Relaxed surfaces of MgSiAs2 (I-42d)

Miller indices refer to the conventional cell with roughly a = 5.9 Å, c = 10.7 Å. A slab's termination, or an adsorbate's site, needn't be the most stable one. Unless it was free, the lattice is the bulk crystal's, which may come from another functional.

A (110) slab with H2O added as an adsorbate (8 As, 2 H, 4 Mg, 1 O and 4 Si atoms), relaxed in r2SCAN with the first 8 atoms held:
19
Lattice="6.7881 0 0 -1.6318 6.589 0 0 0 20.9017" pbc="T T F"
As -0.683 5.626 5.624
As 3.706 2.724 6.039
Mg 3.213 0.111 6.394
Si 5.831 3.616 6.542
As 0.415 2.426 7.994
Mg -1.522 6.364 8.039
Si 2.66 3.216 8.086
As 2.801 5.564 8.368
As 3.605 2.294 10.047
Mg -0.685 3.077 10.345
Si 1.84 6.532 10.296
As -0.404 5.729 10.411
Si 6.639 0.327 11.855
Mg 2.604 3.291 12.258
As 2.899 5.981 12.329
As 0.189 2.334 12.751
H 3.753 1.461 13.579
H 4.754 2.608 13.552
O 3.785 2.439 13.654

A (102) slab with H2O added as an adsorbate (16 As, 2 H, 8 Mg, 1 O and 8 Si atoms), relaxed in r2SCAN with the first 16 atoms held:
35
Lattice="5.9162 0 0 0 15.9472 0 0 0 20.5604" pbc="T T F"
As 4.498 2.212 5.627
As 4.75 5.935 5.829
As 4.075 13.92 5.812
As 4.404 9.689 6.003
Mg 5.615 15.878 6.447
Mg 5.633 12.008 6.501
Si 5.603 3.875 6.576
Si 5.658 7.874 6.694
Mg 3.14 1.786 7.881
Mg 3.051 5.769 7.869
Si 3.051 9.853 7.93
Si 3.197 13.773 7.929
As 1.619 7.937 7.997
As 1.796 11.819 8.076
As 1.387 3.785 8.156
As 1.644 15.587 8.169
As 4.336 9.561 9.908
As 4.592 13.731 9.903
As 4.738 1.544 9.967
Si 0.12 3.477 10.139
As 4.593 5.398 10.075
Si 0.226 15.562 10.107
Mg 0.091 7.576 10.19
Mg 0.157 11.565 10.167
Si 2.713 5.458 11.372
Si 2.635 9.466 11.487
Mg 2.608 13.4 11.582
Mg 2.934 1.341 11.897
As 1.48 3.636 12.065
As 1.793 7.404 12.226
As 1.136 15.42 12.218
As 1.515 11.131 12.423
H 5.149 0.572 13.092
O 4.296 0.993 13.385
H 4.057 0.555 14.208

A (102) slab (16 As, 8 Mg and 8 Si atoms), relaxed in r2SCAN with the first 16 atoms held:
32
Lattice="5.9162 0 0 0 15.9472 0 0 0 20.5604" pbc="T T F"
As 4.498 2.212 5.627
As 4.75 5.935 5.829
As 4.075 13.92 5.812
As 4.404 9.689 6.003
Mg 5.615 15.878 6.447
Mg 5.633 12.008 6.501
Si 5.603 3.875 6.576
Si 5.658 7.874 6.694
Mg 3.14 1.786 7.881
Mg 3.051 5.769 7.869
Si 3.051 9.853 7.93
Si 3.197 13.773 7.929
As 1.619 7.937 7.997
As 1.796 11.819 8.076
As 1.387 3.785 8.156
As 1.644 15.587 8.169
As 4.342 9.565 9.906
As 4.602 13.709 9.892
As 4.752 1.531 9.987
Si 0.092 3.497 10.129
As 4.577 5.415 10.067
Si 0.24 15.523 10.131
Mg 0.094 7.585 10.193
Mg 0.182 11.562 10.178
Si 2.7 5.477 11.366
Si 2.642 9.475 11.487
Mg 2.674 1.345 11.563
Mg 2.656 13.421 11.615
As 1.445 3.664 12.057
As 1.789 7.416 12.232
As 1.117 15.38 12.248
As 1.537 11.14 12.433
